Relaxed structures: Pm-3n Mo3Ga(110) on R-3c AlF3(10-14)

1 cell of Mo3Ga(110) on 1 of AlF3(10-14), with [001] along [1-210]; the film is strained by −0.8% and −2.8% in the plane and +1.3% along its normal. The learned potential PET-MAD placed the film on the substrate, for up to three pairs of terminations. DFT then relaxed up to 6 Å on each side of the interface, with the rest of the substrate held and the rest of the film rigid, and the same atoms of each slab alone.

The interface (16 Al, 48 F, 8 Ga and 24 Mo atoms), relaxed in r2SCAN+rVV10:
96
Lattice="4.7951 0 0 0 6.9255 0 0 0 48" pbc="T T F"
F 1.64 1.26 6.825
F 3.118 4.708 6.804
Al 2.352 1.037 8.294
Al 2.439 4.495 8.289
F 2.897 2.757 8.393
F 1.907 6.22 8.392
F 3.873 0.62 9.152
F 0.923 4.078 9.152
F 1.403 1.332 9.762
F 3.395 4.795 9.752
Al 4.773 0.869 10.72
F 4.292 2.608 10.74
Al 0.021 4.331 10.718
F 0.5 6.071 10.74
F 3.322 0.449 11.685
F 1.47 3.911 11.686
F 0.932 1.129 12.236
F 3.861 4.591 12.234
Al 2.398 0.713 13.213
F 2.882 2.445 13.213
Al 2.398 4.176 13.213
F 1.913 5.907 13.213
F 3.839 0.306 14.209
F 0.957 3.769 14.209
F 1.441 0.977 14.713
F 3.354 4.44 14.713
Al 0 0.571 15.708
F 4.311 2.302 15.708
Al 0 4.033 15.708
F 0.484 5.765 15.708
F 3.354 0.164 16.703
F 1.441 3.627 16.703
F 0.957 0.835 17.207
F 3.839 4.298 17.207
Al 2.398 0.428 18.202
F 2.882 2.159 18.202
Al 2.398 3.891 18.202
F 1.913 5.622 18.202
F 3.839 0.021 19.197
F 0.957 3.484 19.197
F 1.441 0.692 19.701
F 3.354 4.155 19.701
Al 0 0.285 20.697
F 4.311 2.017 20.697
Al 0 3.748 20.697
F 0.484 5.479 20.697
F 1.451 3.346 21.684
F 3.327 6.802 21.655
F 0.959 0.546 22.195
F 3.843 4.01 22.215
Al 2.408 0.137 23.179
F 2.895 1.871 23.173
Al 2.394 3.598 23.201
F 1.908 5.331 23.215
F 3.902 6.653 24.086
F 0.927 3.158 24.154
F 1.452 0.413 24.701
F 3.313 3.849 24.753
F 4.186 1.702 25.649
Al 4.795 3.389 25.671
F 0.464 5.136 25.656
Al 4.773 6.923 25.653
F 3.184 6.395 26.408
F 1.316 2.926 26.7
Mo 2.059 0.518 28.099
Mo 4.354 5.628 28.136
Mo 0.851 3.08 29.012
Mo 3.269 3.056 29.077
Mo 4.482 0.489 29.709
Mo 2.043 5.692 29.718
Ga 2.057 1.318 30.723
Ga 4.452 4.836 30.723
Mo 4.455 2.215 31.573
Mo 2.046 3.944 31.572
Mo 0.851 6.538 32.471
Mo 3.251 6.542 32.463
Mo 2.049 2.231 33.333
Mo 4.447 3.931 33.341
Ga 4.445 1.348 34.224
Ga 2.05 4.814 34.225
Mo 2.048 0.484 35.115
Mo 4.447 5.677 35.11
Mo 0.851 3.082 35.992
Mo 3.248 3.08 35.992
Mo 4.448 0.479 36.865
Mo 2.05 5.683 36.867
Ga 2.052 1.349 37.734
Ga 4.449 4.814 37.732
Mo 4.449 2.276 38.637
Mo 2.051 3.886 38.641
Mo 0.852 6.544 39.453
Mo 3.251 6.544 39.454
Mo 2.052 2.134 40.365
Mo 4.449 4.031 40.359
Ga 4.451 1.373 41.186
Ga 2.054 4.791 41.189

The slab of R-3c AlF3(10-14) alone (16 Al and 48 F atoms), relaxed in r2SCAN+rVV10:
64
Lattice="4.7951 0 0 0 6.9255 0 0 0 33.6" pbc="T T F"
F 1.64 1.26 6.607
F 3.118 4.708 6.586
Al 2.352 1.037 8.076
Al 2.439 4.495 8.071
F 2.897 2.757 8.175
F 1.907 6.22 8.174
F 3.873 0.62 8.935
F 0.923 4.078 8.934
F 1.403 1.332 9.544
F 3.395 4.795 9.535
Al 4.773 0.869 10.502
F 4.292 2.608 10.523
Al 0.021 4.331 10.5
F 0.5 6.071 10.522
F 3.322 0.449 11.467
F 1.47 3.911 11.468
F 0.932 1.129 12.019
F 3.861 4.591 12.016
Al 2.398 0.713 12.996
F 2.882 2.445 12.996
Al 2.398 4.176 12.996
F 1.913 5.907 12.996
F 3.839 0.306 13.991
F 0.957 3.769 13.991
F 1.441 0.977 14.495
F 3.354 4.44 14.495
Al 0 0.571 15.49
F 4.311 2.302 15.49
Al 0 4.033 15.49
F 0.484 5.765 15.49
F 3.354 0.164 16.485
F 1.441 3.627 16.485
F 0.957 0.835 16.989
F 3.839 4.298 16.989
Al 2.398 0.428 17.984
F 2.882 2.159 17.984
Al 2.398 3.891 17.984
F 1.913 5.622 17.984
F 3.839 0.021 18.98
F 0.957 3.484 18.98
F 1.441 0.692 19.484
F 3.354 4.155 19.484
Al 0 0.285 20.479
F 4.311 2.017 20.479
Al 0 3.748 20.479
F 0.484 5.479 20.479
F 3.325 6.803 21.445
F 1.462 3.337 21.457
F 0.924 0.55 22.003
F 3.868 4.011 22.004
F 1.899 5.319 22.949
Al 2.373 0.133 22.965
F 2.896 1.857 22.954
Al 2.42 3.596 22.972
F 0.998 3.137 23.935
F 3.814 6.596 23.896
F 1.475 0.382 24.535
F 3.325 3.854 24.541
F 4.311 1.706 25.308
F 0.512 5.175 25.307
Al 0.049 3.433 25.397
Al 4.732 6.883 25.374
F 3.868 6.617 26.748
F 0.767 3.211 26.857

The strained slab of Pm-3n Mo3Ga(110) alone (8 Ga and 24 Mo atoms), relaxed in r2SCAN+rVV10:
32
Lattice="4.7951 0 0 0 6.9255 0 0 0 26.88" pbc="T T F"
Mo 2.013 0.711 6.873
Mo 4.409 5.762 6.873
Mo 0.815 3.236 7.806
Mo 3.212 3.237 7.806
Mo 4.411 0.619 8.44
Mo 2.013 5.855 8.44
Ga 2.013 1.479 9.485
Ga 4.411 4.995 9.485
Mo 4.411 2.36 10.314
Mo 2.014 4.114 10.315
Mo 0.815 6.699 11.218
Mo 3.212 6.7 11.218
Mo 2.014 2.389 12.086
Mo 4.412 4.085 12.085
Ga 4.41 1.505 12.974
Ga 2.016 4.97 12.976
Mo 2.014 0.641 13.866
Mo 4.413 5.834 13.861
Mo 0.816 3.238 14.742
Mo 3.213 3.237 14.742
Mo 4.414 0.635 15.615
Mo 2.016 5.839 15.617
Ga 2.017 1.505 16.484
Ga 4.415 4.971 16.482
Mo 4.414 2.432 17.388
Mo 2.016 4.043 17.391
Mo 0.818 6.701 18.203
Mo 3.216 6.701 18.204
Mo 2.018 2.29 19.115
Mo 4.414 4.187 19.109
Ga 4.417 1.53 19.936
Ga 2.019 4.947 19.939

The interface (16 Al, 48 F, 8 Ga and 24 Mo atoms), relaxed in r2SCAN+rVV10:
96
Lattice="4.7951 0 0 0 6.9255 0 0 0 48" pbc="T T F"
F 2.07 1.108 6.574
F 3.202 4.782 6.811
Al 2.38 1 8.185
Al 2.411 4.502 8.242
F 2.834 2.754 8.305
F 1.82 6.205 8.325
F 3.875 0.606 9.08
F 0.88 4.073 9.079
F 1.381 1.327 9.632
F 3.361 4.785 9.711
Al 4.777 0.862 10.644
F 4.283 2.594 10.663
Al 0.012 4.321 10.655
F 0.49 6.06 10.677
F 3.314 0.455 11.612
F 1.481 3.909 11.613
F 0.957 1.135 12.142
F 3.853 4.587 12.168
Al 2.398 0.713 13.148
F 2.882 2.445 13.148
Al 2.398 4.176 13.148
F 1.913 5.907 13.148
F 3.839 0.306 14.143
F 0.957 3.769 14.143
F 1.441 0.977 14.647
F 3.354 4.44 14.647
Al 0 0.571 15.642
F 4.311 2.302 15.642
Al 0 4.033 15.642
F 0.484 5.765 15.642
F 3.354 0.164 16.637
F 1.441 3.627 16.637
F 0.957 0.835 17.142
F 3.839 4.298 17.142
Al 2.398 0.428 18.137
F 2.882 2.159 18.137
Al 2.398 3.891 18.137
F 1.913 5.622 18.137
F 3.839 0.021 19.132
F 0.957 3.484 19.132
F 1.441 0.692 19.636
F 3.354 4.155 19.636
Al 0 0.285 20.631
F 4.311 2.017 20.631
Al 0 3.748 20.631
F 0.484 5.479 20.631
F 1.438 3.349 21.627
F 3.349 6.784 21.599
F 0.945 0.55 22.148
F 3.805 4.02 22.124
Al 2.425 0.142 23.084
F 2.904 1.862 23.092
F 1.908 5.353 23.136
Al 2.365 3.594 23.162
F 0.895 3.176 24.105
F 3.857 6.607 24.113
F 1.567 0.465 24.642
F 3.327 3.847 24.651
Al 0.127 0.017 25.48
F 0.517 5.213 25.54
F 4.199 1.628 25.58
Al 4.74 3.412 25.745
F 1.52 2.808 26.412
F 0.537 0.095 27.159
Mo 2.569 3.05 28.221
Mo 4.521 4.741 28.345
Mo 1.214 0.477 29.263
Mo 3.533 0.482 29.329
Mo 2.371 4.754 29.915
Mo 4.779 3.055 30.008
Ga 2.379 2.236 30.941
Ga 4.779 5.626 30.945
Mo 4.787 1.313 31.822
Mo 2.378 6.519 31.814
Mo 1.181 3.921 32.705
Mo 3.581 3.919 32.693
Mo 2.385 1.298 33.574
Mo 4.779 6.526 33.569
Ga 4.784 2.186 34.463
Ga 2.383 5.646 34.461
Mo 2.386 3.05 35.348
Mo 4.781 4.782 35.353
Mo 1.186 0.453 36.23
Mo 3.584 0.454 36.229
Mo 4.784 3.055 37.105
Mo 2.387 4.777 37.102
Ga 2.387 2.186 37.969
Ga 4.785 5.646 37.971
Mo 4.784 1.258 38.879
Mo 2.387 6.573 38.875
Mo 1.189 3.917 39.691
Mo 3.586 3.917 39.691
Mo 2.387 1.403 40.596
Mo 4.785 6.431 40.602
Ga 4.787 2.163 41.426
Ga 2.389 5.671 41.423

The slab of R-3c AlF3(10-14) alone (16 Al and 48 F atoms), relaxed in r2SCAN+rVV10:
64
Lattice="4.7951 0 0 0 6.9255 0 0 0 33.6" pbc="T T F"
F 2.07 1.108 6.546
F 3.202 4.782 6.782
Al 2.38 1 8.156
Al 2.411 4.502 8.213
F 2.834 2.754 8.276
F 1.82 6.205 8.297
F 3.875 0.606 9.051
F 0.88 4.073 9.05
F 1.381 1.327 9.603
F 3.361 4.785 9.682
Al 4.777 0.862 10.616
F 4.283 2.594 10.634
Al 0.012 4.321 10.626
F 0.49 6.06 10.648
F 3.314 0.455 11.584
F 1.481 3.909 11.585
F 0.957 1.135 12.114
F 3.853 4.587 12.139
Al 2.398 0.713 13.119
F 2.882 2.445 13.119
Al 2.398 4.176 13.119
F 1.913 5.907 13.119
F 3.839 0.306 14.114
F 0.957 3.769 14.114
F 1.441 0.977 14.619
F 3.354 4.44 14.619
Al 0 0.571 15.614
F 4.311 2.302 15.614
Al 0 4.033 15.614
F 0.484 5.765 15.614
F 3.354 0.164 16.609
F 1.441 3.627 16.609
F 0.957 0.835 17.113
F 3.839 4.298 17.113
Al 2.398 0.428 18.108
F 2.882 2.159 18.108
Al 2.398 3.891 18.108
F 1.913 5.622 18.108
F 3.839 0.021 19.103
F 0.957 3.484 19.103
F 1.441 0.692 19.607
F 3.354 4.155 19.607
Al 0 0.285 20.602
F 4.311 2.017 20.602
Al 0 3.748 20.602
F 0.484 5.479 20.602
F 1.467 3.339 21.575
F 3.328 6.803 21.575
F 0.925 0.548 22.127
F 3.87 4.013 22.127
Al 2.372 0.133 23.092
F 2.895 1.856 23.076
Al 2.422 3.596 23.093
F 1.899 5.319 23.076
F 0.99 3.135 24.039
F 3.807 6.597 24.035
F 1.471 0.386 24.662
F 3.325 3.85 24.662
F 4.297 1.709 25.431
F 0.5 5.173 25.433
Al 0.058 3.427 25.509
Al 4.735 6.889 25.507
F 0.853 3.183 26.927
F 3.923 6.639 26.914

The interface (16 Al, 48 F, 8 Ga and 24 Mo atoms), relaxed in r2SCAN+rVV10:
96
Lattice="4.7951 0 0 0 6.9255 0 0 0 50.4" pbc="T T F"
F 1.64 1.26 7.619
F 3.118 4.708 7.598
Al 2.352 1.037 9.088
Al 2.439 4.495 9.083
F 2.897 2.757 9.187
F 1.907 6.22 9.186
F 3.873 0.62 9.947
F 0.923 4.078 9.946
F 3.395 4.795 10.546
F 1.403 1.332 10.556
Al 4.773 0.869 11.514
F 4.292 2.608 11.534
Al 0.021 4.331 11.512
F 0.5 6.071 11.534
F 3.322 0.449 12.479
F 1.47 3.911 12.48
F 0.932 1.129 13.03
F 3.861 4.591 13.028
Al 2.398 0.713 14.008
F 2.882 2.445 14.008
Al 2.398 4.176 14.008
F 1.913 5.907 14.008
F 3.839 0.306 15.003
F 0.957 3.769 15.003
F 1.441 0.977 15.507
F 3.354 4.44 15.507
Al 0 0.571 16.502
F 4.311 2.302 16.502
Al 0 4.033 16.502
F 0.484 5.765 16.502
F 3.354 0.164 17.497
F 1.441 3.627 17.497
F 0.957 0.835 18.001
F 3.839 4.298 18.001
Al 2.398 0.428 18.996
F 2.882 2.159 18.996
Al 2.398 3.891 18.996
F 1.913 5.622 18.996
F 3.839 0.021 19.991
F 0.957 3.484 19.991
F 1.441 0.692 20.495
F 3.354 4.155 20.495
Al 0 0.285 21.491
F 4.311 2.017 21.491
Al 0 3.748 21.491
F 0.484 5.479 21.491
F 1.474 3.339 22.446
F 3.351 6.793 22.49
F 0.96 0.538 22.995
F 3.88 4.008 23.023
Al 2.391 0.133 24.013
F 2.912 1.867 23.95
Al 2.409 3.58 23.952
F 1.934 5.303 23.985
F 0.948 3.045 24.877
F 3.826 6.71 24.99
F 1.429 0.414 25.514
F 3.261 3.779 25.562
F 0.472 5.112 26.165
Al 0.022 3.402 26.305
F 4.284 1.718 26.56
Al 4.782 6.829 26.55
F 3.392 6.147 27.411
F 1.005 3.388 27.706
Ga 1.165 0.13 28.902
Mo 3.568 6.272 29.648
Mo 1.196 4.195 29.727
Mo 2.344 1.728 30.689
Mo 4.768 1.738 30.702
Mo 3.563 4.365 31.257
Mo 1.152 6.019 31.375
Ga 3.555 6.885 32.336
Ga 1.171 3.507 32.357
Mo 1.163 0.876 33.205
Mo 3.563 2.616 33.186
Mo 2.364 5.212 34.089
Mo 4.764 5.209 34.089
Mo 3.568 0.888 34.958
Mo 1.167 2.613 34.96
Ga 1.17 0.017 35.848
Ga 3.564 3.482 35.847
Mo 1.167 4.346 36.738
Mo 3.567 6.078 36.733
Mo 2.365 1.742 37.599
Mo 4.765 1.742 37.601
Mo 3.567 4.353 38.471
Mo 1.169 6.087 38.499
Ga 3.567 0.016 39.342
Ga 1.171 3.458 39.326
Mo 3.567 2.558 40.263
Mo 1.169 0.905 40.38
Mo 2.38 5.179 41.03
Mo 4.752 5.174 41.026
Mo 3.571 0.856 41.914
Mo 1.167 2.771 41.94
Ga 3.566 3.463 42.838

The strained slab of Pm-3n Mo3Ga(110) alone (8 Ga and 24 Mo atoms), relaxed in r2SCAN+rVV10:
32
Lattice="4.7951 0 0 0 6.9255 0 0 0 28" pbc="T T F"
Ga 1.261 6.835 7.017
Mo 3.659 6.081 7.848
Mo 1.261 4.249 7.868
Mo 0.083 1.601 8.792
Mo 2.437 1.599 8.793
Mo 3.658 4.25 9.44
Mo 1.261 5.909 9.577
Ga 1.26 3.371 10.481
Ga 3.659 6.8 10.491
Mo 3.658 2.514 11.341
Mo 1.261 0.775 11.368
Mo 0.064 5.099 12.235
Mo 2.458 5.098 12.234
Mo 3.66 0.783 13.108
Mo 1.259 2.508 13.11
Ga 3.657 3.377 13.997
Ga 1.262 6.838 13.998
Mo 1.26 4.242 14.888
Mo 3.659 5.974 14.883
Mo 2.457 1.637 15.749
Mo 0.062 1.637 15.751
Mo 3.659 4.249 16.621
Mo 1.261 5.982 16.649
Ga 1.263 3.353 17.477
Ga 3.659 6.837 17.492
Mo 3.66 2.454 18.413
Mo 1.261 0.801 18.53
Mo 0.049 5.07 19.176
Mo 2.472 5.074 19.18
Mo 3.664 0.751 20.064
Mo 1.26 2.666 20.09
Ga 3.659 3.358 20.988
